Relaxed structures: Fm-3m Pd(111) on P63/mmc Pm(0001)

7 cells of Pd(111) on 4 of Pm(0001), with [12-3] along [11-20]; the film is strained by +0.4% and +0.4% in the plane and −0.2% along its normal. The learned potential PET-MAD placed the film on the substrate, for up to three pairs of terminations. DFT then relaxed up to 6 Å on each side of the interface, with the rest of the substrate held and the rest of the film rigid, and the same atoms of each slab alone.

The interface (Pd42Pm16), relaxed in r2SCAN+rVV10:
58
Lattice="7.321 0 0 -3.6605 6.3401 0 0 0 35.84" pbc="T T F"
Pm 0.015 2.107 6.819
Pm 3.676 2.107 6.819
Pm -1.815 5.277 6.819
Pm 1.845 5.277 6.819
Pm -1.811 3.161 9.677
Pm 1.849 3.161 9.677
Pm -3.641 6.331 9.677
Pm 0.019 6.331 9.677
Pm 0.022 2.176 12.619
Pm 3.702 2.15 12.605
Pm -1.803 5.344 12.558
Pm 1.874 5.342 12.614
Pm 1.845 1.16 15.622
Pm 0.014 4.323 15.625
Pm 3.666 4.335 15.611
Pm 5.494 1.154 15.746
Pd 1.486 4.883 17.847
Pd -3.303 5.88 17.85
Pd 3.021 0.207 17.869
Pd 0.742 2.217 17.858
Pd 3.42 2.898 17.867
Pd -1.402 3.916 17.873
Pd 5.548 1.224 18.284
Pd 2.404 1.831 20.192
Pd 0.306 3.654 20.185
Pd 2.931 4.561 20.182
Pd -1.782 5.461 20.189
Pd -0.153 0.935 20.308
Pd 4.988 2.787 20.309
Pd 0.81 6.321 20.311
Pd 1.378 0.64 22.492
Pd 3.963 1.548 22.505
Pd -0.732 2.455 22.502
Pd 1.877 3.359 22.454
Pd 4.48 4.282 22.489
Pd -0.227 5.148 22.49
Pd 2.402 6.07 22.502
Pd 2.921 0.341 24.72
Pd 5.536 1.246 24.72
Pd 0.829 2.152 24.72
Pd 3.444 3.058 24.72
Pd -1.262 3.964 24.72
Pd 1.352 4.869 24.72
Pd 3.967 5.775 24.72
Pd 4.491 0.036 26.938
Pd -0.216 0.942 26.938
Pd 2.399 1.847 26.938
Pd 5.013 2.753 26.938
Pd 0.307 3.659 26.938
Pd 2.922 4.564 26.938
Pd -1.785 5.47 26.938
Pd 1.354 0.642 29.185
Pd 3.969 1.548 29.185
Pd -0.738 2.453 29.185
Pd 1.877 3.359 29.185
Pd 4.491 4.265 29.185
Pd -0.215 5.17 29.185
Pd 2.4 6.076 29.185

The strained slab of Fm-3m Pd(111) alone (Pd42), relaxed in r2SCAN+rVV10:
42
Lattice="7.321 0 0 -3.6605 6.3401 0 0 0 25.6" pbc="T T F"
Pd 3.662 0.789 7.231
Pd 6.277 1.693 7.231
Pd 1.568 2.601 7.228
Pd 4.184 3.505 7.228
Pd -0.523 4.412 7.228
Pd 2.092 5.316 7.228
Pd -2.614 6.223 7.229
Pd 5.222 0.483 9.476
Pd 0.517 1.391 9.475
Pd 3.132 2.297 9.475
Pd -1.575 3.202 9.475
Pd 1.039 4.108 9.476
Pd 3.655 5.013 9.475
Pd -1.053 5.92 9.475
Pd 6.79 0.18 11.69
Pd 2.084 1.086 11.69
Pd 4.698 1.991 11.691
Pd -0.009 2.897 11.691
Pd 2.607 3.804 11.69
Pd -2.1 4.709 11.691
Pd 0.513 5.613 11.691
Pd 3.654 0.78 13.908
Pd 6.269 1.686 13.908
Pd 1.562 2.591 13.908
Pd 4.177 3.497 13.908
Pd -0.529 4.403 13.908
Pd 2.085 5.309 13.908
Pd -2.621 6.214 13.908
Pd 5.224 0.475 16.126
Pd 0.517 1.381 16.126
Pd 3.132 2.286 16.126
Pd -1.574 3.192 16.126
Pd 1.04 4.098 16.126
Pd 3.655 5.004 16.126
Pd -1.051 5.909 16.126
Pd 6.793 0.175 18.372
Pd 2.087 1.081 18.372
Pd 4.702 1.987 18.372
Pd -0.005 2.893 18.372
Pd 2.61 3.798 18.372
Pd -2.096 4.704 18.372
Pd 0.518 5.61 18.372
